Relaxed point defects in AlSi29C29N (Cm)

Each is one defect in a periodic cell, named by the atoms that it adds and removes. Nearby atoms may have rearranged, and its site needn't be the most stable one. Unless it was free, the lattice is the bulk crystal's, which may come from another functional.

Si in place of one N atom (Al3C87N2Si88, charge +4, atomic moments summing to 0.4 μB), loosely relaxed in r2SCAN:
180
Lattice="0 9.2288 0 13.3233 4.6144 0.0046 -0.0052 0 -15.14" pbc="T T T"
Si 10.599 6.164 -15.132
Si 7.949 7.683 -15.131
Si 7.971 10.754 -15.131
Si 10.528 9.172 -15.025
Al 0.824 1.649 -14.266
C 2.603 1.573 -13.298
C 5.306 3.092 -13.258
C 2.656 4.659 -13.255
C 13.294 4.7 -13.291
C 5.311 6.168 -13.254
C 10.61 6.169 -13.257
C 2.645 7.703 -13.252
C 13.262 7.727 -13.304
C 5.297 9.248 -13.257
C 10.646 12.317 -13.273
C 7.97 4.623 -13.25
C 7.958 7.702 -13.245
C 10.605 9.233 -13.185
C 7.973 10.777 -13.245
C 13.279 10.783 -13.209
Si 4.438 1.559 -12.624
Si 7.083 3.086 -12.611
Si 1.801 3.191 -12.56
Si 4.439 4.64 -12.614
Si 9.728 4.616 -12.613
Si 1.751 6.176 -12.611
Si 7.079 6.161 -12.611
Si 4.431 7.7 -12.612
Si 9.706 7.697 -12.58
Si 1.783 9.19 -12.572
Si 7.078 9.244 -12.606
Si 12.383 9.275 -12.58
Si 9.731 10.79 -12.589
Si 12.402 12.33 -12.619
Si 12.306 6.174 -12.539
C 4.41 1.554 -10.741
C 1.749 3.097 -10.714
C 7.084 3.086 -10.725
C 4.421 4.627 -10.728
C 9.751 4.625 -10.726
C 1.758 6.17 -10.723
C 7.085 6.161 -10.724
C 12.404 6.176 -10.696
C 4.422 7.703 -10.726
C 9.743 7.696 -10.707
C 1.755 9.246 -10.717
C 7.085 9.241 -10.721
C 12.413 9.238 -10.711
C 9.752 10.786 -10.712
C 12.416 12.334 -10.731
Si 2.652 1.552 -10.088
Si 5.31 3.091 -10.096
Si 2.657 4.643 -10.083
Si 7.968 4.624 -10.091
Si 13.302 4.628 -10.08
Si 5.313 6.164 -10.093
Si 10.617 6.162 -10.068
Si 2.655 7.7 -10.084
Si 7.962 7.7 -10.084
Si 13.297 7.713 -10.071
Si 5.309 9.241 -10.097
Si 10.629 9.239 -10.082
Si 7.969 10.78 -10.087
Si 13.308 10.787 -10.091
Si 10.636 12.322 -10.085
C 2.649 1.548 -8.202
C 5.314 3.084 -8.205
C 2.65 4.627 -8.2
C 7.979 4.622 -8.2
C 13.308 4.623 -8.194
C 5.314 6.163 -8.203
C 10.64 6.158 -8.185
C 2.648 7.704 -8.196
C 7.976 7.698 -8.196
C 13.308 7.698 -8.188
C 5.313 9.24 -8.206
C 10.642 9.235 -8.194
C 7.979 10.774 -8.199
C 13.307 10.78 -8.196
C 10.645 12.314 -8.192
Si 4.432 1.547 -7.579
Si 1.769 3.087 -7.583
Si 7.092 3.082 -7.578
Si 4.432 4.625 -7.579
Si 9.748 4.619 -7.571
Si 1.765 6.164 -7.578
Si 7.089 6.159 -7.575
Si 12.416 6.155 -7.574
Si 4.431 7.7 -7.578
Si 9.749 7.698 -7.573
Si 1.761 9.239 -7.571
Si 7.09 9.237 -7.576
Si 12.417 9.24 -7.582
Si 9.751 10.772 -7.577
Si 12.419 12.315 -7.572
C 4.438 1.543 -5.681
C 1.776 3.08 -5.686
C 7.102 3.079 -5.681
C 4.436 4.619 -5.683
C 9.759 4.616 -5.672
C 12.422 6.146 -5.668
C 1.774 6.158 -5.676
C 7.097 6.156 -5.678
C 4.434 7.696 -5.683
C 9.762 7.692 -5.669
C 1.761 9.236 -5.662
C 7.099 9.232 -5.681
C 12.431 9.228 -5.675
C 9.762 10.764 -5.674
C 12.424 12.308 -5.659
Si 2.669 1.545 -5.069
Si 0.004 3.065 -5.112
Si 5.329 3.085 -5.068
Si 2.668 4.616 -5.067
Si 7.979 4.619 -5.06
Si 13.311 4.615 -5.05
Si 0.004 6.155 -5.091
Si 5.322 6.158 -5.061
Si 10.642 6.152 -5.064
Si 2.667 7.699 -5.063
Si 7.979 7.693 -5.06
Si 5.327 9.229 -5.068
Si 10.65 9.227 -5.076
Si 7.981 10.767 -5.06
Si 10.634 12.303 -5.069
C 2.677 1.543 -3.159
C 0.02 3.034 -3.185
C 5.34 3.086 -3.169
C 2.663 4.61 -3.16
C 7.99 4.618 -3.157
C 0.016 6.156 -3.151
C 5.322 6.157 -3.158
C 2.666 7.703 -3.162
C 7.989 7.691 -3.157
C 5.335 9.226 -3.169
C 7.995 10.759 -3.154
C 10.632 12.293 -3.163
C 10.646 6.152 -3.144
C 10.671 9.216 -3.129
C 13.299 13.831 -3.071
Si 12.478 9.201 -2.716
Si 1.792 3.071 -2.558
Si 12.402 6.167 -2.587
Si 4.48 10.772 -2.583
Si 12.377 12.262 -2.599
Si 7.113 3.077 -2.541
Si 4.448 4.615 -2.541
Si 9.752 4.609 -2.548
Si 1.815 6.16 -2.544
Si 7.097 6.153 -2.539
Si 4.447 7.697 -2.539
Si 9.747 7.685 -2.539
Si 1.8 9.24 -2.546
Si 7.103 9.225 -2.538
Si 9.757 10.75 -2.538
C 1.836 6.167 -0.679
N 12.364 6.294 -0.672
C 4.543 10.787 -0.68
N 12.277 12.187 -0.75
C 1.699 3.078 -0.625
C 7.143 3.081 -0.638
C 4.442 4.604 -0.639
C 9.808 4.609 -0.642
C 7.103 6.147 -0.638
C 4.446 7.704 -0.637
C 9.75 7.668 -0.637
C 7.114 9.222 -0.635
C 1.804 9.289 -0.637
C 9.79 10.726 -0.631
Si 13.036 8.07 -0.225
Al 13.203 13.676 -0.23
Si 2.843 1.546 -0.142
Si 5.372 3.106 -0.007
Si 2.67 4.638 -0.007
Si 7.992 4.623 0.002
Al 0.024 6.172 -0.024
Si 5.32 6.155 -0.006
Si 2.678 7.705 -0.002
Si 5.353 9.217 -0.006
Si 10.596 12.273 -0.009

N in place of one C atom (Al6C173N7Si174, charge +1), relaxed in r2SCAN:
360
Lattice="13.3233 -7.6907 0.0046 0.0052 -3.0763 15.14 -13.3233 -10.767 -0.0046" pbc="T T T"
Si -5.327 -12.305 -0.001
Si -7.982 -10.767 -0.004
Si 7.995 -10.766 0.002
Si -5.327 -9.229 -0.002
Si 7.991 -7.691 0.003
Si -5.327 -6.152 -0.002
Si 5.339 -6.154 0.001
Si 7.995 -4.615 0.003
C -2.628 -16.937 1.869
C -5.315 -15.385 1.891
C -0.007 -15.406 1.94
C -7.992 -13.84 1.893
C -2.644 -13.848 1.87
C 2.666 -13.844 1.892
C -10.678 -12.299 1.887
C -5.32 -12.306 1.891
C -0.014 -12.314 1.944
C 5.337 -12.306 1.897
C -7.991 -10.767 1.893
C -2.647 -10.769 1.869
C 2.665 -10.768 1.892
C 8.01 -10.763 1.896
C -10.679 -9.235 1.886
C -5.321 -9.23 1.891
C -0.015 -9.229 1.945
C 5.336 -9.229 1.897
C 10.695 -9.21 1.874
C -7.993 -7.695 1.892
C -2.646 -7.689 1.869
C 2.665 -7.69 1.893
C 8.003 -7.69 1.896
C -5.32 -6.152 1.89
C 5.336 -6.151 1.898
C -0.013 -6.143 1.945
C -2.644 -4.609 1.87
C 2.666 -4.613 1.893
C -0.008 -3.052 1.941
N -0.016 -18.457 1.95
Si -3.537 -15.38 2.512
Si 1.773 -15.374 2.524
Si -6.214 -13.842 2.52
Si -0.875 -13.847 2.543
Si 4.44 -13.843 2.521
Si -8.885 -12.302 2.519
Si -3.54 -12.305 2.511
Si 1.767 -12.304 2.519
Si 7.11 -12.305 2.523
Si -11.533 -10.767 2.524
Si -6.214 -10.767 2.52
Si -0.874 -10.769 2.542
Si 4.438 -10.767 2.52
Si 9.786 -10.767 2.517
Si -8.885 -9.232 2.518
Si -3.539 -9.228 2.51
Si 1.766 -9.229 2.518
Si 7.107 -9.23 2.525
Si -6.215 -7.692 2.519
Si -0.873 -7.689 2.542
Si 4.437 -7.691 2.52
Si 9.772 -7.69 2.521
Si -3.54 -6.153 2.51
Si 1.768 -6.154 2.519
Si 7.107 -6.151 2.526
Si -0.875 -4.611 2.544
Si 4.439 -4.614 2.522
Si 1.773 -3.084 2.525
Si -0.883 -16.901 2.554
Si -0.883 -1.556 2.555
C -0.885 -16.933 4.429
C -3.543 -15.384 4.41
C 1.782 -15.379 4.426
C -6.213 -13.843 4.414
C -0.89 -13.848 4.439
C 4.445 -13.843 4.419
C -8.883 -12.304 4.415
C -3.545 -12.308 4.41
C 1.78 -12.304 4.426
C 7.112 -12.304 4.418
C -11.558 -10.767 4.409
C -6.215 -10.767 4.414
C -0.893 -10.768 4.44
C 4.443 -10.767 4.419
C 9.781 -10.763 4.414
C -8.883 -9.23 4.415
C -3.546 -9.229 4.41
C 1.78 -9.229 4.426
C 7.11 -9.229 4.419
C 12.439 -9.215 4.434
C -6.213 -7.691 4.414
C -0.892 -7.689 4.44
C 4.443 -7.691 4.419
C 9.775 -7.69 4.415
C 1.781 -6.153 4.426
C 7.11 -6.152 4.42
C -3.544 -6.149 4.41
C -0.89 -4.609 4.44
C 4.444 -4.614 4.42
C 1.781 -3.078 4.427
Si 2.667 -16.913 5.049
Si -5.326 -15.381 5.038
Si -7.992 -13.844 5.039
Si -10.657 -12.311 5.045
Si -5.324 -12.304 5.039
Si 5.331 -12.303 5.043
Si -7.992 -10.767 5.041
Si -2.659 -10.767 5.05
Si 2.666 -10.765 5.049
Si 7.998 -10.767 5.043
Si -5.324 -9.229 5.038
Si 5.328 -9.229 5.044
Si -7.991 -7.689 5.039
Si -2.659 -7.69 5.049
Si 2.665 -7.693 5.049
Si 7.992 -7.691 5.045
Si -5.323 -6.152 5.037
Si 5.329 -6.154 5.045
Si 0.002 -18.457 5.071
Si -2.664 -16.922 5.051
Si 0.007 -15.378 5.054
Si -2.658 -13.843 5.052
Si 2.669 -13.837 5.05
Si 0.003 -12.304 5.052
Si 0.002 -9.229 5.051
Si 10.659 -9.226 5.056
Si 0.003 -6.154 5.052
Si -2.658 -4.614 5.051
Si 2.668 -4.621 5.051
Si 0.006 -3.079 5.055
C -2.662 -16.919 6.947
C 2.666 -16.921 6.947
C -5.326 -15.381 6.936
C 5.332 -15.381 6.939
C -7.991 -13.843 6.936
C -2.664 -13.843 6.949
C 2.667 -13.843 6.949
C -10.658 -12.304 6.943
C -5.325 -12.305 6.936
C 5.332 -12.304 6.94
C -7.991 -10.767 6.937
C -2.664 -10.767 6.949
C 2.666 -10.767 6.949
C 7.998 -10.766 6.941
C -5.326 -9.229 6.936
C 5.332 -9.228 6.941
C -2.664 -7.691 6.949
C 7.998 -7.69 6.942
C -5.326 -6.152 6.936
C 5.332 -6.152 6.942
C 0.002 -18.457 6.959
C 0.002 -15.383 6.952
C 0.002 -12.305 6.953
C 0.002 -9.229 6.954
C 10.661 -9.228 6.952
C 2.666 -7.691 6.951
C 0.002 -6.152 6.955
C -2.664 -4.614 6.95
C 2.667 -4.614 6.951
C 0.001 -3.074 6.954
Si 1.781 -18.457 7.578
Si -0.885 -16.916 7.579
Si -3.554 -15.379 7.568
Si 1.779 -15.38 7.576
Si -6.216 -13.842 7.561
Si -0.884 -13.841 7.576
Si 4.445 -13.842 7.568
Si -8.878 -12.305 7.563
Si -3.553 -12.303 7.569
Si 1.778 -12.304 7.576
Si 7.107 -12.306 7.565
Si -6.215 -10.766 7.562
Si -0.885 -10.766 7.575
Si 4.443 -10.767 7.568
Si 9.769 -10.769 7.573
Si -8.877 -9.228 7.563
Si -3.553 -9.229 7.568
Si 1.777 -9.229 7.576
Si 7.106 -9.229 7.567
Si 12.438 -9.231 7.583
Si -6.216 -7.691 7.561
Si -0.885 -7.691 7.575
Si 4.443 -7.691 7.569
Si 9.769 -7.69 7.573
Si -3.554 -6.154 7.568
Si 1.778 -6.153 7.577
Si 7.106 -6.152 7.567
Si -0.885 -4.617 7.576
Si 4.444 -4.614 7.569
Si 1.779 -3.077 7.577
C 1.774 -18.458 9.476
C -0.887 -16.92 9.483
C -3.553 -15.381 9.466
C 1.774 -15.382 9.476
C -6.216 -13.843 9.459
C -0.886 -13.844 9.482
C 4.445 -13.843 9.463
C -8.88 -12.305 9.459
C -3.553 -12.305 9.467
C 1.775 -12.305 9.476
C 7.108 -12.304 9.464
C -6.216 -10.767 9.459
C -0.886 -10.767 9.482
C 4.445 -10.766 9.463
C 9.771 -10.766 9.473
C -8.879 -9.229 9.458
C -3.553 -9.229 9.467
C 1.774 -9.228 9.476
C 7.108 -9.229 9.464
C 12.437 -9.228 9.489
C -6.215 -7.69 9.459
C -0.887 -7.69 9.484
C 4.444 -7.69 9.464
C 9.772 -7.69 9.472
C -3.553 -6.153 9.468
C 1.774 -6.152 9.478
C 7.107 -6.153 9.465
C -0.887 -4.614 9.485
C 4.444 -4.614 9.465
C 1.774 -3.076 9.478
Si 0.002 -18.457 10.109
Si -2.667 -16.918 10.088
Si 2.671 -16.919 10.094
Si -5.332 -15.381 10.085
Si 0.002 -15.38 10.108
Si 5.331 -15.381 10.091
Si -7.992 -13.843 10.087
Si -2.666 -13.842 10.087
Si 2.671 -13.842 10.093
Si 7.991 -13.843 10.089
Si -10.653 -12.306 10.09
Si -5.332 -12.305 10.085
Si 0.003 -12.304 10.107
Si 5.33 -12.304 10.091
Si -7.993 -10.767 10.087
Si -2.666 -10.767 10.087
Si 2.67 -10.766 10.093
Si 7.991 -10.767 10.089
Si -5.332 -9.229 10.085
Si 0.002 -9.229 10.108
Si 5.33 -9.229 10.092
Si 10.657 -9.229 10.093
Si -2.667 -7.692 10.087
Si 2.67 -7.691 10.094
Si 7.991 -7.691 10.09
Si 0.002 -6.154 10.108
Si 5.33 -6.153 10.092
Si -2.667 -4.615 10.088
Si 2.67 -4.615 10.095
Si 0.002 -3.077 10.107
C -0.005 -18.459 12.038
C -2.67 -16.92 11.99
C 2.672 -16.921 11.978
C -5.331 -15.382 11.983
C -0.005 -15.382 12.033
C 5.334 -15.382 11.987
C -7.989 -13.843 11.984
C -2.67 -13.844 11.989
C 2.672 -13.844 11.977
C 7.994 -13.842 11.988
C -10.653 -12.308 11.978
C -5.331 -12.305 11.983
C -0.004 -12.305 12.033
C 5.335 -12.305 11.987
C -7.99 -10.768 11.983
C -2.67 -10.767 11.989
C 2.672 -10.766 11.977
C 7.994 -10.767 11.988
C -5.331 -9.229 11.983
C -0.004 -9.228 12.034
C 5.335 -9.228 11.988
C 10.655 -9.229 11.998
C -2.67 -7.69 11.99
C 2.672 -7.689 11.979
C 7.994 -7.691 11.988
C -0.005 -6.15 12.039
C 5.334 -6.152 11.989
C -2.668 -4.613 11.994
C 2.67 -4.612 11.984
C -0.004 -3.076 12.038
Si -0.909 -19.997 12.613
Si -3.563 -18.457 12.603
Si 1.808 -18.456 12.628
Si -6.218 -16.919 12.611
Si -0.911 -16.918 12.611
Si 4.448 -16.919 12.619
Si -8.875 -15.381 12.615
Si -3.564 -15.38 12.603
Si 1.807 -15.381 12.628
Si -11.521 -13.843 12.628
Si -6.217 -13.843 12.611
Si -0.91 -13.842 12.612
Si 4.448 -13.843 12.619
Si -8.875 -12.306 12.615
Si -3.563 -12.305 12.603
Si 1.807 -12.305 12.627
Si 7.104 -12.305 12.615
Si -6.218 -10.767 12.611
Si -0.91 -10.767 12.612
Si 4.447 -10.767 12.619
Si 9.759 -10.767 12.607
Si -3.564 -9.229 12.603
Si 1.807 -9.229 12.628
Si 7.104 -9.229 12.615
Si -6.218 -7.69 12.61
Si -0.911 -7.692 12.612
Si 4.448 -7.691 12.62
Si -3.563 -6.153 12.602
Si 1.807 -6.154 12.628
Si -0.909 -4.613 12.613
N -0.991 -16.92 14.438
N -0.991 -13.844 14.437
N -0.99 -10.767 14.437
N -0.99 -7.691 14.439
N -0.985 -20.004 14.458
C -3.534 -18.459 14.502
C 1.845 -18.456 14.485
C -6.196 -16.92 14.508
C 4.474 -16.919 14.513
C -8.852 -15.381 14.511
C -3.536 -15.383 14.5
C 1.844 -15.382 14.483
C 7.129 -15.38 14.512
C -11.49 -13.843 14.501
C -6.197 -13.844 14.508
C 4.473 -13.843 14.513
C -8.853 -12.306 14.511
C -3.536 -12.305 14.5
C 1.844 -12.305 14.483
C 7.127 -12.305 14.512
C -6.197 -10.767 14.508
C 4.473 -10.767 14.514
C 9.785 -10.767 14.506
C -3.535 -9.228 14.5
C 1.844 -9.229 14.483
C 7.127 -9.229 14.512
C 4.473 -7.691 14.514
C -3.534 -6.151 14.502
C 1.844 -6.154 14.486
N -0.985 -4.606 14.458
Al -0.002 -18.446 15.108
Si -7.978 -16.921 15.135
Si -2.671 -16.918 15.122
Si 2.687 -16.915 15.127
Al -0.005 -15.377 15.115
Si 5.346 -15.38 15.14
Si -2.67 -13.843 15.122
Si 2.684 -13.842 15.127
Si -10.637 -12.299 15.118
Al -0.005 -12.305 15.116
Si 5.344 -12.305 15.14
Si 10.646 -12.304 15.122
Si -7.978 -10.766 15.135
Si -2.67 -10.767 15.122
Si 2.684 -10.768 15.127
Al 13.314 -10.767 15.112
Al -0.004 -9.233 15.116
Si 10.646 -9.229 15.122
Si -2.671 -7.692 15.122
Si 2.686 -7.695 15.127
Al -0.003 -6.163 15.109
Si 2.686 -4.62 15.123

Si in place of one Al atom (Al5C174N6Si175, charge +1), relaxed in r2SCAN:
360
Lattice="13.3233 -7.6907 0.0046 0.0052 -3.0763 15.14 -13.3233 -10.767 -0.0046" pbc="T T T"
Si -5.328 -12.304 0
Si 5.343 -12.302 0.002
Si -7.986 -10.767 -0.001
Si 8 -10.763 0.006
Si -5.329 -9.23 -0.001
Si 5.339 -9.23 0.002
Si 10.638 -9.215 0.005
Si -7.99 -7.691 -0.003
Si 7.988 -7.691 0.008
Si -5.329 -6.153 0
Si 5.339 -6.154 0.003
Si 10.637 -6.166 0.004
Si 7.996 -4.617 0.006
Si 5.334 -3.078 0.002
C -0.021 -18.458 1.858
C -2.65 -16.921 1.876
C -5.321 -15.381 1.893
C -0.016 -15.38 1.946
C -7.991 -13.842 1.893
C -2.648 -13.843 1.872
C 2.663 -13.844 1.894
C -10.662 -12.306 1.888
C -5.322 -12.305 1.891
C -0.016 -12.306 1.946
C 5.334 -12.306 1.898
C -7.99 -10.767 1.893
C -2.648 -10.767 1.87
C 2.664 -10.767 1.893
C 8.003 -10.767 1.897
C -10.662 -9.228 1.887
C -5.322 -9.229 1.891
C -0.016 -9.229 1.946
C 5.335 -9.229 1.898
C 10.673 -9.227 1.881
C -7.991 -7.692 1.893
C -2.648 -7.691 1.87
C 2.664 -7.691 1.894
C 8.002 -7.691 1.899
C -5.322 -6.153 1.891
C -0.016 -6.153 1.947
C 5.334 -6.152 1.899
C -2.648 -4.615 1.873
C 2.663 -4.614 1.895
C -0.016 -3.078 1.947
Si -0.883 -16.904 2.536
Si -3.546 -15.375 2.515
Si 1.766 -15.376 2.525
Si -6.216 -13.842 2.52
Si -0.876 -13.837 2.546
Si 4.437 -13.842 2.522
Si -8.882 -12.305 2.518
Si -3.543 -12.302 2.512
Si 1.765 -12.303 2.52
Si 7.106 -12.307 2.524
Si -11.544 -10.767 2.506
Si -6.215 -10.766 2.521
Si -0.875 -10.766 2.544
Si 4.436 -10.767 2.521
Si 9.777 -10.773 2.519
Si -8.883 -9.228 2.518
Si -3.542 -9.229 2.511
Si 1.765 -9.229 2.519
Si 7.105 -9.23 2.526
Si -6.216 -7.692 2.52
Si -0.874 -7.693 2.544
Si 4.436 -7.691 2.522
Si 9.774 -7.691 2.526
Si -3.543 -6.156 2.512
Si 1.765 -6.155 2.52
Si 7.105 -6.152 2.527
Si -0.877 -4.622 2.547
Si 4.436 -4.616 2.523
Si 1.766 -3.082 2.525
Si -0.883 -1.553 2.536
C -0.889 -16.927 4.428
C -3.547 -15.381 4.412
C 1.78 -15.379 4.427
C -6.215 -13.843 4.414
C -0.893 -13.844 4.442
C 4.443 -13.843 4.42
C -8.882 -12.305 4.414
C -3.548 -12.305 4.411
C 1.778 -12.305 4.427
C 7.11 -12.305 4.419
C -11.554 -10.767 4.407
C -6.215 -10.767 4.415
C -0.894 -10.767 4.442
C 4.442 -10.767 4.42
C 9.777 -10.767 4.416
C -8.882 -9.229 4.415
C -3.548 -9.229 4.411
C 1.778 -9.229 4.427
C 7.109 -9.229 4.421
C 12.434 -9.221 4.433
C -6.215 -7.691 4.414
C -0.894 -7.691 4.443
C 4.442 -7.691 4.421
C 9.774 -7.69 4.419
C -3.548 -6.153 4.412
C 1.779 -6.154 4.427
C 7.109 -6.152 4.421
C -0.894 -4.614 4.443
C 4.442 -4.615 4.421
C 1.779 -3.078 4.427
Si -2.662 -16.92 5.048
Si 2.664 -16.917 5.045
Si -5.327 -15.381 5.04
Si -7.995 -13.844 5.04
Si -10.66 -12.307 5.04
Si -5.326 -12.304 5.039
Si 5.329 -12.304 5.044
Si -7.993 -10.767 5.04
Si 2.664 -10.766 5.049
Si 7.996 -10.767 5.045
Si -5.326 -9.228 5.039
Si 5.328 -9.229 5.045
Si -7.994 -7.689 5.04
Si 2.664 -7.692 5.05
Si 7.993 -7.691 5.046
Si -5.326 -6.153 5.039
Si 5.328 -6.154 5.045
Si 2.665 -4.619 5.05
Si 0.001 -3.078 5.05
Si 0 -18.457 5.054
Si 0.002 -15.379 5.05
Si -2.661 -13.841 5.052
Si 2.666 -13.839 5.05
Si 0.001 -12.303 5.055
Si -2.66 -10.766 5.051
Si 0 -9.229 5.054
Si 10.66 -9.228 5.052
Si -2.661 -7.691 5.051
Si 0.001 -6.155 5.054
Si -2.662 -4.616 5.051
C -2.663 -16.919 6.948
C 2.664 -16.921 6.947
C -5.327 -15.381 6.938
C 5.331 -15.381 6.941
C -7.993 -13.843 6.938
C -10.66 -12.302 6.941
C -5.327 -12.305 6.937
C 5.331 -12.305 6.942
C -7.992 -10.767 6.937
C 7.997 -10.767 6.944
C -5.327 -9.229 6.937
C 5.332 -9.229 6.942
C 7.997 -7.691 6.944
C -5.327 -6.153 6.938
C 5.331 -6.153 6.943
C 0.001 -18.457 6.951
C 0 -15.383 6.952
C -2.665 -13.842 6.95
C 2.665 -13.843 6.951
C 0.001 -12.305 6.956
C -2.665 -10.767 6.951
C 2.666 -10.767 6.951
C 0.001 -9.229 6.957
C 10.66 -9.229 6.952
C -2.665 -7.691 6.952
C 2.666 -7.691 6.952
C 0.002 -6.153 6.957
C -2.666 -4.615 6.951
C 2.666 -4.615 6.951
C 0 -3.074 6.953
Si 1.777 -18.457 7.575
Si -0.884 -16.918 7.576
Si -3.554 -15.38 7.567
Si 1.777 -15.38 7.574
Si -6.217 -13.842 7.561
Si -0.885 -13.842 7.575
Si 4.443 -13.843 7.569
Si -8.881 -12.304 7.562
Si -3.554 -12.304 7.569
Si 1.777 -12.304 7.577
Si 7.105 -12.306 7.566
Si -6.217 -10.766 7.561
Si -0.885 -10.767 7.577
Si 4.442 -10.767 7.568
Si 9.769 -10.767 7.572
Si -8.88 -9.228 7.562
Si -3.555 -9.229 7.569
Si 1.777 -9.23 7.577
Si 7.105 -9.229 7.567
Si 12.438 -9.227 7.577
Si -6.218 -7.691 7.562
Si -0.885 -7.692 7.577
Si 4.443 -7.691 7.569
Si 9.77 -7.69 7.572
Si -3.555 -6.153 7.57
Si 1.777 -6.154 7.576
Si 7.105 -6.152 7.567
Si -0.886 -4.617 7.571
Si 4.443 -4.615 7.569
Si 1.779 -3.076 7.57
C 1.773 -18.458 9.478
C -0.887 -16.92 9.484
C -3.553 -15.382 9.467
C 1.773 -15.382 9.476
C -6.216 -13.843 9.459
C -0.887 -13.844 9.483
C 4.444 -13.843 9.464
C -8.882 -12.305 9.459
C -3.554 -12.305 9.468
C 1.774 -12.305 9.477
C 7.108 -12.305 9.466
C -6.218 -10.767 9.46
C -0.887 -10.767 9.485
C 4.445 -10.766 9.464
C 9.772 -10.766 9.476
C -8.88 -9.229 9.458
C -3.554 -9.229 9.468
C 1.774 -9.229 9.478
C 7.108 -9.228 9.466
C 12.436 -9.228 9.485
C -6.216 -7.691 9.461
C -0.887 -7.69 9.487
C 4.444 -7.69 9.465
C 9.772 -7.692 9.474
C -3.552 -6.151 9.471
C 1.774 -6.152 9.48
C 7.107 -6.153 9.466
C -0.887 -4.614 9.481
C 4.443 -4.615 9.466
C 1.774 -3.076 9.472
Si 0.001 -18.458 10.106
Si -2.667 -16.918 10.087
Si 2.67 -16.918 10.093
Si -5.332 -15.381 10.084
Si 0.002 -15.38 10.109
Si 5.33 -15.381 10.091
Si -7.992 -13.843 10.085
Si -2.667 -13.843 10.087
Si 2.67 -13.843 10.093
Si 7.991 -13.843 10.09
Si -10.654 -12.305 10.087
Si -5.332 -12.305 10.085
Si 0.002 -12.305 10.108
Si 5.33 -12.305 10.092
Si -7.994 -10.767 10.086
Si -2.667 -10.767 10.088
Si 2.67 -10.767 10.094
Si 7.99 -10.767 10.09
Si -5.333 -9.229 10.085
Si 0.002 -9.23 10.109
Si 5.33 -9.229 10.092
Si 10.658 -9.229 10.092
Si -2.668 -7.692 10.088
Si 2.67 -7.693 10.094
Si 7.991 -7.691 10.09
Si 0.001 -6.153 10.106
Si 5.33 -6.153 10.092
Si -2.665 -4.614 10.087
Si 2.669 -4.614 10.091
Si 0.003 -3.076 10.09
C -0.005 -18.462 12.041
C -2.67 -16.92 11.99
C 2.671 -16.92 11.978
C -5.331 -15.381 11.983
C -0.006 -15.384 12.035
C 5.335 -15.382 11.988
C -7.99 -13.843 11.982
C -2.671 -13.844 11.989
C 2.672 -13.844 11.978
C 7.997 -13.842 11.99
C -10.656 -12.309 11.98
C -5.332 -12.306 11.983
C -0.005 -12.305 12.034
C 5.335 -12.305 11.988
C -7.993 -10.77 11.984
C -2.671 -10.767 11.99
C 2.672 -10.766 11.979
C 7.995 -10.766 11.99
C -5.331 -9.23 11.984
C -0.005 -9.226 12.036
C 5.335 -9.228 11.989
C 10.661 -9.231 12.005
C -2.67 -7.69 11.991
C 2.672 -7.69 11.979
C 7.997 -7.691 11.99
C 5.333 -6.15 11.99
C -0.005 -6.148 12.043
C -2.662 -4.611 12
C 2.668 -4.61 11.985
C -0.001 -3.076 12.015
Si -0.899 -20.008 12.596
Si -3.559 -18.456 12.604
Si 1.808 -18.454 12.628
Si -6.217 -16.919 12.611
Si -0.912 -16.92 12.613
Si 4.448 -16.919 12.62
Si -8.876 -15.378 12.613
Si -3.564 -15.381 12.604
Si 1.806 -15.38 12.629
Si -11.53 -13.843 12.606
Si -6.218 -13.843 12.611
Si -0.912 -13.843 12.613
Si 4.447 -13.843 12.619
Si -8.877 -12.308 12.613
Si -3.564 -12.305 12.603
Si 1.806 -12.305 12.628
Si 7.105 -12.306 12.616
Si -6.22 -10.768 12.611
Si -0.911 -10.767 12.613
Si 4.448 -10.767 12.62
Si 9.758 -10.767 12.61
Si -3.564 -9.23 12.604
Si 1.806 -9.23 12.629
Si 7.105 -9.228 12.617
Si -6.217 -7.691 12.611
Si -0.913 -7.691 12.613
Si 4.448 -7.691 12.621
Si -3.559 -6.153 12.604
Si 1.808 -6.156 12.629
Si -0.9 -4.602 12.596
N -0.989 -16.932 14.44
N -0.992 -13.846 14.438
N -0.991 -10.766 14.438
N -0.989 -7.68 14.44
N -0.939 -20.081 14.473
C -3.519 -18.466 14.502
C 1.843 -18.454 14.484
C -6.197 -16.919 14.508
C 4.473 -16.918 14.514
C -8.869 -15.372 14.509
C -3.536 -15.384 14.501
C 1.842 -15.381 14.484
C 7.133 -15.378 14.512
C -11.578 -13.843 14.5
C -6.202 -13.844 14.508
C 4.472 -13.843 14.513
C -8.871 -12.316 14.509
C -3.538 -12.306 14.5
C 1.843 -12.305 14.483
C 7.129 -12.305 14.513
C -6.203 -10.77 14.507
C 4.474 -10.767 14.514
C 9.786 -10.767 14.508
C -3.536 -9.228 14.501
C 1.843 -9.23 14.484
C 7.128 -9.229 14.513
C 4.471 -7.691 14.514
C 1.842 -6.156 14.485
C -3.516 -6.143 14.501
N -0.938 -4.529 14.474
Al 0.007 -18.446 15.126
Si -2.669 -16.918 15.128
Si 2.686 -16.911 15.131
Al -0.005 -15.379 15.119
Si -2.671 -13.843 15.124
Si 2.683 -13.842 15.13
Si -10.65 -12.289 15.133
Al -0.006 -12.306 15.119
Si -2.671 -10.768 15.124
Si 2.683 -10.769 15.13
Si 13.319 -10.767 15.133
Al -0.005 -9.232 15.12
Si -2.67 -7.692 15.128
Si 2.685 -7.698 15.131
Al 0.006 -6.164 15.127
Si 2.673 -4.631 15.138
